Relaxed structures from a DFT study of Ag on C's site in SiC (P63mc); 4H polytype, hexagonal (h) C site

They can include metastable forms, forms that only their symmetry keeps from distorting, and reference structures, such as a clean host or a free molecule. Many lattices were held, and may come from another functional.

A supercell with the defect (1 Ag, 35 C and 36 Si atoms, charge +3), relaxed in r2SCAN:
72
Lattice="9.228 0 0 4.614 7.9917 0 0 0 10.0714" pbc="T T T"
Si 4.615 2.656 0.01
Si 6.16 5.332 0.01
Si 9.229 5.336 0
Si 12.298 5.332 0.01
Si 7.698 7.987 0
Si 10.76 7.988 0
C 1.569 2.681 1.843
C 7.661 2.681 1.843
C 4.614 7.957 1.843
C 3.078 0 1.894
C 6.152 0 1.894
C 4.615 2.666 1.891
C 3.079 5.327 1.891
C 6.151 5.327 1.891
C 9.229 5.329 1.894
Si 9.229 1.776 1.968
Si 3.091 1.768 2.498
Si 6.139 1.768 2.497
Si 4.615 4.44 2.512
Si 7.691 4.455 2.498
Si 10.767 4.455 2.497
Si 6.166 7.096 2.498
Si 9.229 7.104 2.52
Si 12.292 7.096 2.498
Ag 9.229 1.776 4.265
C 3.095 1.767 4.404
C 6.136 1.766 4.401
C 4.615 4.44 4.412
C 7.69 4.46 4.404
C 10.767 4.46 4.401
C 6.17 7.094 4.401
C 9.229 7.104 4.412
C 12.288 7.093 4.404
Si 4.616 2.676 5.049
Si 3.087 5.321 5.049
Si 6.143 5.323 5.049
Si 9.229 5.346 5.055
Si 7.707 7.982 5.055
Si 10.751 7.982 5.055
Si 1.828 2.831 5.186
Si 7.403 2.83 5.186
Si 4.615 7.659 5.186
C 4.615 2.663 6.927
C 3.076 5.328 6.927
C 6.154 5.328 6.927
C 9.229 5.333 6.925
C 7.695 7.989 6.925
C 10.763 7.989 6.925
C 1.553 2.672 6.975
C 7.677 2.672 6.975
C 4.615 7.976 6.975
Si 1.562 0.874 7.562
Si 4.615 0.884 7.567
Si 7.668 0.875 7.562
Si 3.11 3.57 7.591
Si 6.121 3.571 7.591
Si 9.229 3.579 7.562
Si 4.615 6.178 7.591
Si 7.694 6.218 7.567
Si 10.764 6.218 7.567
C 1.543 0.885 9.44
C 7.686 0.886 9.44
C 9.229 3.557 9.44
C 4.615 0.889 9.453
C 3.098 3.564 9.455
C 6.132 3.564 9.455
C 4.615 6.191 9.455
C 7.69 6.215 9.453
C 10.768 6.215 9.453
Si 1.565 2.678 9.995
Si 7.666 2.679 9.994
Si 4.614 7.962 9.994

A supercell with the defect (1 Ag, 127 C and 128 Si atoms, charge +3), relaxed in r2SCAN:
256
Lattice="12.304 0 0 6.152 10.6556 0 0 0 20.1428" pbc="T T T"
C 1.569 2.682 1.833
C 10.736 2.683 1.836
C 6.153 10.621 1.837
C 3.076 -0.001 1.887
C 6.152 0 1.884
C 9.229 0 1.887
C 4.616 2.667 1.878
C 7.688 2.667 1.878
C 3.08 5.328 1.878
C 6.152 5.327 1.881
C 9.224 5.328 1.878
C 12.303 5.328 1.887
C 4.616 7.988 1.878
C 7.688 7.987 1.878
C 10.766 7.992 1.884
C 13.842 7.992 1.884
Si 12.306 1.778 1.997
Si 3.097 1.772 2.49
Si 6.153 1.774 2.501
Si 9.209 1.773 2.49
Si 4.619 4.443 2.506
Si 7.686 4.443 2.506
Si 10.76 4.461 2.493
Si 13.849 4.46 2.49
Si 6.153 7.099 2.506
Si 9.231 7.106 2.504
Si 12.305 7.112 2.512
Si 15.379 7.106 2.501
Si 7.705 9.752 2.493
Si 10.773 9.765 2.512
Si 13.837 9.765 2.512
Si 16.906 9.753 2.49
Ag 12.299 1.77 4.309
C 3.11 1.77 4.401
C 6.154 1.768 4.402
C 9.198 1.771 4.401
C 4.62 4.444 4.409
C 7.689 4.445 4.409
C 10.752 4.472 4.405
C 13.855 4.473 4.402
C 6.155 7.101 4.409
C 9.235 7.108 4.404
C 12.305 7.106 4.409
C 15.374 7.11 4.402
C 7.71 9.74 4.405
C 16.9 9.744 4.402
C 10.768 9.768 4.409
C 13.843 9.768 4.409
Si 4.66 2.679 5.049
Si 7.644 2.681 5.05
Si 6.153 5.329 5.044
Si 3.111 5.361 5.049
Si 9.198 5.364 5.045
Si 4.605 7.943 5.049
Si 7.706 7.946 5.045
Si 10.771 7.995 5.042
Si 13.837 7.995 5.043
Si 12.305 10.649 5.043
Si 12.303 5.35 5.054
Si 9.247 10.643 5.055
Si 15.361 10.644 5.055
Si 1.846 2.842 5.184
Si 10.451 2.847 5.188
Si 6.153 10.287 5.19
C 6.152 0 6.923
C 4.618 2.666 6.929
C 7.686 2.666 6.93
C 3.079 5.33 6.929
C 6.152 5.328 6.928
C 9.226 5.331 6.927
C 12.304 5.331 6.926
C 4.614 7.987 6.929
C 7.692 7.988 6.927
C 10.766 7.992 6.923
C 13.842 7.992 6.923
C 9.231 10.654 6.926
C 15.378 10.654 6.926
C 1.554 2.673 6.975
C 10.751 2.673 6.975
C 6.153 10.638 6.975
Si 1.56 0.876 7.585
Si 4.621 0.885 7.57
Si 7.682 0.886 7.57
Si 10.744 0.875 7.585
Si 3.113 3.573 7.611
Si 6.151 3.556 7.576
Si 9.189 3.575 7.61
Si 12.304 3.577 7.585
Si 4.617 6.212 7.576
Si 7.686 6.213 7.575
Si 10.763 6.223 7.57
Si 13.843 6.223 7.57
Si 6.153 8.833 7.61
Si 9.233 8.873 7.57
Si 12.303 8.879 7.565
Si 15.374 8.873 7.57
C 12.302 8.878 9.449
C 1.537 0.886 9.456
C 4.612 0.887 9.452
C 7.688 0.887 9.452
C 10.764 0.886 9.456
C 3.081 3.554 9.473
C 6.15 3.551 9.456
C 9.22 3.555 9.473
C 12.302 3.551 9.456
C 4.613 6.214 9.456
C 7.688 6.214 9.455
C 10.764 6.214 9.452
C 13.841 6.214 9.452
C 6.151 8.871 9.473
C 9.226 8.878 9.452
C 15.379 8.878 9.452
Si 1.538 2.664 10.09
Si 4.62 2.66 10.092
Si 7.683 2.66 10.092
Si 10.765 2.664 10.09
Si 6.151 5.327 10.088
Si 9.227 5.335 10.092
Si 12.303 5.332 10.086
Si 15.379 5.334 10.092
Si 7.696 7.987 10.092
Si 10.767 7.992 10.082
Si 13.839 7.992 10.082
Si 16.911 7.987 10.092
Si 6.152 10.654 10.09
Si 9.232 10.652 10.086
Si 12.303 10.653 10.082
Si 15.375 10.653 10.086
C 0 0 11.963
C 3.077 0 11.962
C 6.152 0 11.96
C 9.228 0 11.962
C 1.538 2.664 11.963
C 4.616 2.663 11.966
C 7.689 2.663 11.966
C 10.766 2.664 11.963
C 3.076 5.33 11.966
C 6.152 5.328 11.964
C 9.228 5.33 11.966
C 12.304 5.329 11.962
C 4.613 7.991 11.966
C 7.692 7.991 11.966
C 10.767 7.992 11.96
C 13.842 7.992 11.96
Si 3.078 1.776 12.594
Si 6.153 1.774 12.596
Si 9.228 1.776 12.594
Si 12.305 1.777 12.594
Si 4.616 4.441 12.596
Si 7.691 4.441 12.596
Si 10.767 4.442 12.594
Si 13.843 4.442 12.594
Si 6.153 7.104 12.596
Si 9.232 7.106 12.596
Si 12.305 7.106 12.593
Si 15.379 7.106 12.596
Si 7.692 9.768 12.594
Si 10.769 9.768 12.593
Si 13.842 9.768 12.593
Si 16.918 9.768 12.594
C 3.079 1.777 14.482
C 6.155 1.776 14.483
C 9.23 1.777 14.482
C 12.306 1.778 14.482
C 4.616 4.442 14.484
C 7.692 4.442 14.484
C 10.769 4.443 14.482
C 13.844 4.443 14.482
C 6.154 7.106 14.484
C 9.232 7.107 14.483
C 12.306 7.107 14.482
C 15.381 7.107 14.483
C 7.693 9.769 14.482
C 10.77 9.769 14.482
C 13.843 9.769 14.482
C 16.92 9.77 14.482
Si 0.001 0 15.095
Si 3.08 0 15.098
Si 6.154 0 15.103
Si 9.227 0 15.098
Si 1.541 2.666 15.095
Si 4.617 2.664 15.099
Si 7.69 2.664 15.099
Si 10.766 2.666 15.095
Si 3.077 5.331 15.099
Si 6.153 5.329 15.102
Si 9.229 5.331 15.099
Si 12.305 5.332 15.098
Si 4.614 7.992 15.099
Si 7.693 7.992 15.099
Si 10.768 7.993 15.103
Si 13.843 7.994 15.103
C 6.153 0 16.993
C 1.541 2.666 16.986
C 4.618 2.663 16.987
C 7.688 2.663 16.988
C 10.764 2.666 16.986
C 6.153 5.328 16.991
C 9.229 5.332 16.988
C 12.305 5.332 16.988
C 15.38 5.332 16.987
C 7.694 7.991 16.988
C 10.767 7.993 16.993
C 13.842 7.993 16.993
C 16.916 7.991 16.988
C 6.153 10.653 16.986
C 9.232 10.654 16.988
C 15.377 10.654 16.988
Si 1.543 0.885 17.592
Si 4.616 0.887 17.612
Si 7.688 0.887 17.612
Si 10.761 0.885 17.592
Si 3.084 3.557 17.594
Si 6.152 3.552 17.611
Si 9.22 3.557 17.595
Si 12.304 3.558 17.592
Si 4.614 6.215 17.611
Si 7.689 6.215 17.611
Si 10.765 6.218 17.612
Si 13.842 6.218 17.612
Si 6.152 8.87 17.595
Si 9.229 8.878 17.612
Si 12.304 8.879 17.616
Si 15.378 8.878 17.612
C 1.541 0.885 19.497
C 4.613 0.887 19.515
C 7.688 0.887 19.515
C 10.761 0.885 19.497
C 3.093 3.561 19.494
C 6.15 3.552 19.511
C 9.208 3.562 19.495
C 12.303 3.555 19.497
C 4.614 6.214 19.511
C 7.687 6.214 19.511
C 10.764 6.215 19.514
C 13.841 6.215 19.514
C 6.151 8.857 19.496
C 9.226 8.877 19.514
C 12.302 8.878 19.516
C 15.379 8.878 19.515
Si 1.564 2.679 20.043
Si 10.74 2.679 20.044
Si 6.152 10.625 20.044
Si 4.621 2.663 20.122
Si 7.681 2.663 20.122
Si 3.079 5.335 20.122
Si 6.151 5.327 20.127
Si 9.224 5.335 20.123
Si 12.303 5.336 20.123
Si 4.609 7.984 20.123
Si 7.694 7.984 20.123
Si 10.767 7.992 20.13
Si 13.839 7.992 20.13
Si 9.234 10.651 20.123
Si 12.303 10.653 20.13
Si 15.373 10.651 20.123

A supercell with the defect (1 Ag, 35 C and 36 Si atoms, charge +3), relaxed in HSE06 with r2SCAN's correction to the forces for the k-mesh:
72
Lattice="9.2062 0 0 4.6031 7.9728 0 0 0 10.0483" pbc="T T T"
Si 4.601 2.648 0.007
Si 6.142 5.318 0.007
Si 12.266 5.318 0.008
C 1.566 2.675 1.834
C 7.643 2.675 1.834
C 4.604 7.939 1.835
C 6.137 -0.001 1.885
Si 9.21 1.775 1.889
C 4.604 2.659 1.885
C 3.071 5.314 1.885
C 6.137 5.314 1.884
C 9.207 5.316 1.885
C 7.674 7.972 1.885
Si 3.086 1.765 2.49
Si 6.128 1.765 2.49
Si 4.607 4.432 2.504
Si 7.676 4.448 2.49
Si 10.743 4.447 2.49
Si 6.155 7.082 2.49
Si 9.21 7.089 2.511
Si 12.264 7.082 2.49
Ag 9.209 1.774 4.186
C 3.089 1.769 4.39
C 6.132 1.769 4.388
C 4.61 4.436 4.398
C 7.679 4.453 4.391
C 10.746 4.452 4.388
C 6.16 7.085 4.388
C 9.214 7.094 4.398
C 12.267 7.086 4.39
Si 4.607 2.672 5.031
Si 3.081 5.312 5.031
Si 6.131 5.314 5.031
Si 9.21 5.337 5.039
Si 7.691 7.968 5.039
Si 10.729 7.968 5.039
Si 1.811 2.819 5.171
Si 7.4 2.821 5.173
Si 4.607 7.655 5.174
C 4.605 2.656 6.905
C 3.069 5.316 6.905
C 6.14 5.316 6.906
C 9.208 5.32 6.906
C 7.677 7.971 6.906
C 10.738 7.971 6.906
C 1.55 2.666 6.959
C 7.659 2.666 6.96
C 4.605 7.957 6.96
Si 1.556 0.871 7.541
Si 4.602 0.881 7.545
Si 7.648 0.871 7.541
Si 9.205 3.568 7.541
Si 7.674 6.201 7.545
Si 10.737 6.201 7.545
Si 3.101 3.56 7.567
Si 6.103 3.561 7.567
Si 4.602 6.161 7.568
C 1.533 0.879 9.417
C 4.598 0.883 9.427
C 7.662 0.879 9.417
C 9.201 3.544 9.417
C 3.088 3.554 9.428
C 6.107 3.554 9.428
C 4.598 6.168 9.429
C 7.665 6.196 9.427
C 10.737 6.196 9.428
Si 1.564 2.674 9.96
Si 7.638 2.675 9.96
Si 9.204 5.323 10.046
Si 4.6 7.935 9.96
Si 7.677 7.966 10.045
Si 10.73 7.967 10.045

A supercell with the defect (1 Ag, 35 C and 36 Si atoms, charge +3), relaxed in PBEsol with r2SCAN's correction to the forces for the k-mesh:
72
Lattice="9.2371 0 0 4.6185 7.9995 0 0 0 10.0796" pbc="T T T"
Si 4.616 2.656 0.005
Si 6.162 5.335 0.005
Si 12.306 5.335 0.005
C 1.574 2.685 1.839
C 7.665 2.687 1.839
C 4.619 7.96 1.839
C 4.619 2.668 1.888
C 3.082 5.332 1.888
C 6.157 5.332 1.887
C 9.238 5.335 1.889
C 7.7 7.999 1.89
C 10.776 7.999 1.89
Si 9.24 1.78 1.956
Si 3.096 1.772 2.495
Si 6.148 1.772 2.494
Si 4.622 4.446 2.508
Si 7.701 4.462 2.494
Si 10.78 4.461 2.494
Si 6.175 7.105 2.494
Si 9.241 7.113 2.516
Si 12.306 7.105 2.495
Ag 9.247 1.783 4.258
C 3.104 1.773 4.401
C 6.149 1.773 4.397
C 4.626 4.451 4.409
C 7.706 4.472 4.399
C 10.782 4.472 4.397
C 6.185 7.109 4.397
C 9.244 7.118 4.409
C 12.305 7.108 4.4
Si 4.624 2.683 5.046
Si 3.093 5.331 5.046
Si 6.151 5.332 5.046
Si 9.241 5.356 5.053
Si 7.718 7.995 5.054
Si 10.764 7.995 5.053
Si 1.834 2.839 5.186
Si 7.414 2.838 5.184
Si 4.623 7.669 5.186
C 4.62 2.664 6.926
C 6.161 5.334 6.926
C 9.239 5.338 6.925
C 12.316 5.334 6.926
C 7.703 7.997 6.926
C 10.773 7.997 6.925
C 1.553 2.674 6.98
C 7.687 2.674 6.979
C 4.62 7.985 6.98
Si 1.562 0.873 7.564
Si 4.617 0.883 7.568
Si 7.673 0.873 7.564
Si 3.111 3.572 7.59
Si 6.124 3.572 7.59
Si 9.236 3.58 7.564
Si 4.617 6.181 7.59
Si 7.7 6.222 7.568
Si 10.772 6.222 7.568
C 1.538 0.881 9.445
C 7.687 0.881 9.445
C 9.231 3.556 9.445
C 4.612 0.885 9.456
C 3.096 3.564 9.457
C 6.129 3.564 9.458
C 4.613 6.19 9.457
C 7.691 6.216 9.455
C 10.772 6.217 9.455
Si 1.563 2.679 9.997
Si 7.669 2.68 9.997
Si 4.615 7.968 9.997
Si 9.234 5.34 10.075
Si 7.702 7.993 10.076
Si 10.766 7.994 10.075
